Relaxed crystal structures

HfO2 (Pca21), relaxed in r2SCAN+rVV10:
{"group": "Pca2_1", "cell": {"a": 5.231, "b": 5.018, "c": 5.044}, "sites": [["Hf", "4a", 0.0326, 0.2325, 0], ["O", "4a", 0.1316, 0.4281, 0.3632], ["O", "4a", 0.2342, 0.9596, 0.7501]]}

CoSbS (Pca21), no spin, relaxed in r2SCAN+rVV10:
{"group": "Pca2_1", "cell": {"a": 5.823, "b": 5.809, "c": 5.824}, "sites": [["Co", "4a", 0.0152, 0.2258, 0], ["Sb", "4a", 0.1227, 0.6321, 0.1188], ["S", "4a", 0.1239, 0.1211, 0.3717]]}

LiSbS (P4/nmm), relaxed in r2SCAN+rVV10:
{"group": "P4/nmm", "origin": 2, "cell": {"a": 4.357, "c": 7.163}, "sites": [["Li", "2a", 0.75, 0.25, 0], ["Sb", "2c", 0.25, 0.25, 0.4931], ["S", "2c", 0.25, 0.25, 0.1537]]}

MgH2 (Pbcn), relaxed in r2SCAN+rVV10:
{"group": "Pbcn", "cell": {"a": 4.465, "b": 5.39, "c": 4.896}, "sites": [["Mg", "4c", 0, 0.1664, 0.25], ["H", "8d", 0.2286, 0.1092, 0.58]]}

MgH2 (Pbca), relaxed in r2SCAN+rVV10:
{"group": "Pbca", "cell": {"a": 9.27, "b": 4.864, "c": 4.729}, "sites": [["Mg", "8c", 0.8832, 0.0306, 0.2734], ["H", "8c", 0.7967, 0.3798, 0.1626], ["H", "8c", 0.9743, 0.7419, 0.5116]]}

ZrO2 (Pca21), relaxed in r2SCAN+rVV10:
{"group": "Pca2_1", "cell": {"a": 5.272, "b": 5.061, "c": 5.084}, "sites": [["Zr", "4a", 0.0307, 0.233, 0], ["O", "4a", 0.1325, 0.4299, 0.362], ["O", "4a", 0.2318, 0.962, 0.7513]]}
